Relaxed surfaces of SmCu2Ge2 (I4/mmm)

Miller indices refer to the conventional cell with roughly a = 4.1 Å, c = 10.2 Å. A slab's termination, or an adsorbate's site, needn't be the most stable one. Unless it was free, the lattice is the bulk crystal's, which may come from another functional.

A (103) slab with N added as an adsorbate (12 Cu, 12 Ge, 1 N and 6 Sm atoms), relaxed in r2SCAN with the first 16 atoms held:
31
Lattice="8.1816 0 0 -2.0454 7.9805 0 0 0 21.9989" pbc="T T F"
Ge 0.005 7.176 6.811
Ge 4.096 7.176 6.811
Cu 2.049 1.609 6.863
Cu 6.14 1.609 6.863
Ge 0.004 2.741 7.223
Ge 4.094 2.741 7.223
Sm 2.047 5.041 7.306
Sm 6.137 5.041 7.306
Cu 0.004 0.267 7.572
Cu 4.095 0.267 7.572
Cu -0.001 6.427 9.175
Cu 4.09 6.427 9.175
Ge 0 3.985 9.471
Ge 4.091 3.985 9.471
Sm 2.045 1.69 9.749
Sm 6.136 1.69 9.749
Ge 6.137 7.355 9.992
Ge 2.045 7.334 10.051
Cu 2.043 4.915 10.425
Cu 6.136 4.895 10.35
Cu 0.053 3.335 11.822
Cu 4.058 3.258 11.834
Ge 0.021 0.912 12.033
Ge 4.068 0.791 12.195
Sm 4.219 6.477 12.447
Sm -0.13 6.469 12.452
Cu 6.132 1.801 12.691
Cu 2.049 1.973 12.652
Ge 6.13 4.141 12.773
Ge 2.063 4.374 12.843
N 6.135 5.815 13.481

A (103) slab with N added as an adsorbate (12 Cu, 12 Ge, 1 N and 6 Sm atoms), relaxed in r2SCAN with the first 16 atoms held:
31
Lattice="8.1816 0 0 -2.0454 7.9805 0 0 0 21.9989" pbc="T T F"
Ge 0.005 7.176 6.811
Ge 4.096 7.176 6.811
Cu 2.049 1.609 6.863
Cu 6.14 1.609 6.863
Ge 0.004 2.741 7.223
Ge 4.094 2.741 7.223
Sm 2.047 5.041 7.306
Sm 6.137 5.041 7.306
Cu 0.004 0.267 7.572
Cu 4.095 0.267 7.572
Cu -0.001 6.427 9.175
Cu 4.09 6.427 9.175
Ge 0 3.985 9.471
Ge 4.091 3.985 9.471
Sm 2.045 1.69 9.749
Sm 6.136 1.69 9.749
Ge 2.044 7.384 9.888
Ge 6.134 7.314 10.034
Cu 2.041 4.96 10.362
Cu 6.143 4.858 10.461
Cu -0.041 3.314 11.876
Cu 4.158 3.366 11.918
Ge -0.031 0.774 12.145
Ge 4.111 0.94 12.109
Sm 0.138 6.528 12.402
Sm 3.953 6.528 12.403
Cu 1.987 1.881 12.562
Cu 6.182 2.006 12.605
Ge 2.054 4.2 12.714
Ge 6.146 4.37 12.913
N 2.044 7.436 13.206

A (103) slab (12 Cu, 12 Ge and 6 Sm atoms), relaxed in r2SCAN with the first 16 atoms held:
30
Lattice="8.1816 0 0 -2.0454 7.9805 0 0 0 21.9989" pbc="T T F"
Ge 0.005 7.176 6.811
Ge 4.096 7.176 6.811
Cu 2.049 1.609 6.863
Cu 6.14 1.609 6.863
Ge 0.004 2.741 7.223
Ge 4.094 2.741 7.223
Sm 2.047 5.041 7.306
Sm 6.137 5.041 7.306
Cu 0.004 0.267 7.572
Cu 4.095 0.267 7.572
Cu -0.001 6.427 9.175
Cu 4.09 6.427 9.175
Ge 0 3.985 9.471
Ge 4.091 3.985 9.471
Sm 2.045 1.69 9.749
Sm 6.136 1.69 9.749
Ge 2.045 7.368 10.037
Ge 6.135 7.368 10.039
Cu 2.046 4.924 10.334
Cu 6.137 4.923 10.332
Cu 0.005 3.095 11.931
Cu 4.094 3.096 11.93
Sm 0 6.305 12.204
Sm 4.091 6.305 12.204
Ge 0.005 0.619 12.297
Ge 4.096 0.621 12.291
Cu 2.05 1.756 12.634
Cu 6.141 1.756 12.633
Ge 2.05 4.167 12.687
Ge 6.141 4.168 12.686
